Relaxed structures: P63/mmc Lu(10-11) on Fm-3m ZrN(100)

3 cells of Lu(10-11) on 6 of ZrN(100), with [2-1-1-3] along [011]; the film is strained by +0.8% and −4.8% in the plane and +1.7% along its normal. The learned potential PET-MAD placed the film on the substrate, for up to three pairs of terminations. DFT then relaxed up to 6 Å on each side of the interface, with the rest of the substrate held and the rest of the film rigid, and the same atoms of each slab alone.

The interface (Lu30N36Zr36), relaxed in r2SCAN+rVV10:
102
Lattice="-6.4773 0 0 -3.2387 -9.716 0 0 0 38.4" pbc="T T F"
N -9.712 -9.715 6.827
N -6.473 -9.715 6.827
N -6.473 -6.476 6.827
N -3.234 -6.476 6.827
N -6.473 -3.237 6.827
N -3.234 -3.237 6.827
Zr -8.095 -8.096 7.031
Zr -4.856 -8.096 7.031
Zr -8.095 -4.857 7.031
Zr -4.856 -4.857 7.031
Zr -4.856 -1.619 7.031
Zr -1.618 -1.619 7.031
N -8.095 -8.097 9.182
N -4.856 -8.097 9.182
Zr -6.478 -6.479 9.215
Zr -3.239 -6.479 9.215
N -8.095 -4.859 9.182
N -4.856 -4.859 9.182
Zr -6.478 -3.24 9.215
Zr -3.239 -3.24 9.215
N -4.856 -1.62 9.182
N -1.617 -1.62 9.182
Zr -3.239 -0.001 9.215
Zr -0.001 -0.001 9.215
Zr -8.097 -8.097 11.492
Zr -4.858 -8.097 11.492
N -6.477 -6.477 11.492
N -3.239 -6.477 11.492
Zr -4.858 -4.858 11.492
Zr -1.619 -4.858 11.492
N -6.477 -3.239 11.492
N -3.239 -3.239 11.492
Zr -4.858 -1.619 11.492
Zr -1.619 -1.619 11.492
N -3.239 0 11.492
N 0 0 11.492
N -8.097 -8.097 13.782
N -4.858 -8.097 13.782
Zr -6.477 -6.477 13.782
Zr -3.239 -6.477 13.782
N -4.858 -4.858 13.782
N -1.619 -4.858 13.782
Zr -6.477 -3.239 13.782
Zr -3.239 -3.239 13.782
N -4.858 -1.619 13.782
N -1.619 -1.619 13.782
Zr -3.239 0 13.782
Zr 0 0 13.782
N -9.713 -9.715 16.07
N -6.472 -9.714 16.071
Zr -8.095 -8.095 16.09
Zr -4.857 -8.095 16.092
N -6.48 -6.476 16.074
N -3.238 -6.476 16.068
Zr -4.86 -4.856 16.092
Zr -1.622 -4.857 16.092
N -6.479 -3.237 16.076
N -3.235 -3.238 16.069
Zr -4.854 -1.618 16.094
Zr -1.614 -1.62 16.092
Zr -9.7 -9.714 18.316
Zr -6.458 -9.714 18.312
Zr -6.481 -6.47 18.318
Zr -3.265 -6.475 18.314
Zr -6.463 -3.238 18.324
Zr -3.248 -3.236 18.314
N -8.098 -8.093 18.358
N -4.855 -8.095 18.368
N -4.875 -4.859 18.39
N -1.633 -4.849 18.361
N -4.841 -1.618 18.39
N -1.595 -1.62 18.361
Lu -8.099 -8.044 20.683
Lu -1.757 -4.814 20.709
Lu -1.504 -1.613 20.719
Lu -4.864 -8.145 20.781
Lu -4.964 -4.904 20.838
Lu -4.691 -1.623 20.8
Lu -8.936 -9.495 23.431
Lu -7.248 -6.291 23.402
Lu -6.515 -2.978 23.354
Lu -3.233 -3.617 23.637
Lu -2.421 -0.334 23.704
Lu -4.094 -6.812 23.783
Lu -6.676 -8.072 26.031
Lu -5.596 -4.834 26.031
Lu -4.517 -1.595 26.031
Lu -3.485 -8.901 26.447
Lu -2.405 -5.663 26.447
Lu -1.326 -2.424 26.447
Lu -4.79 -6.817 28.676
Lu -3.711 -3.578 28.676
Lu -2.631 -0.34 28.676
Lu -8.072 -7.634 29.107
Lu -6.993 -4.395 29.107
Lu -5.913 -1.156 29.107
Lu -3.974 -8.834 31.22
Lu -2.895 -5.595 31.22
Lu -1.815 -2.357 31.22
Lu -7.241 -9.567 31.643
Lu -6.161 -6.328 31.643
Lu -5.082 -3.089 31.643

The strained slab of P63/mmc Lu(10-11) alone (Lu30), relaxed in r2SCAN+rVV10:
30
Lattice="-6.4773 0 0 -3.2387 -9.716 0 0 0 24" pbc="T T F"
Lu -3.044 -7.3 6.529
Lu -1.964 -4.061 6.529
Lu -0.885 -0.823 6.529
Lu -6.285 -8.096 6.964
Lu -5.206 -4.858 6.964
Lu -4.126 -1.619 6.964
Lu -8.627 -9.271 9.106
Lu -7.548 -6.032 9.106
Lu -6.468 -2.794 9.106
Lu -4.367 -6.872 9.523
Lu -3.288 -3.634 9.523
Lu -2.208 -0.395 9.523
Lu -6.689 -8.027 11.797
Lu -5.609 -4.788 11.797
Lu -4.53 -1.55 11.797
Lu -3.498 -8.856 12.213
Lu -2.418 -5.617 12.213
Lu -1.339 -2.378 12.213
Lu -4.803 -6.771 14.441
Lu -3.724 -3.533 14.441
Lu -2.644 -0.294 14.441
Lu -8.085 -7.588 14.873
Lu -7.006 -4.35 14.873
Lu -5.926 -1.111 14.873
Lu -3.987 -8.789 16.986
Lu -2.908 -5.55 16.986
Lu -1.828 -2.311 16.986
Lu -7.254 -9.521 17.409
Lu -6.174 -6.283 17.409
Lu -5.095 -3.044 17.409
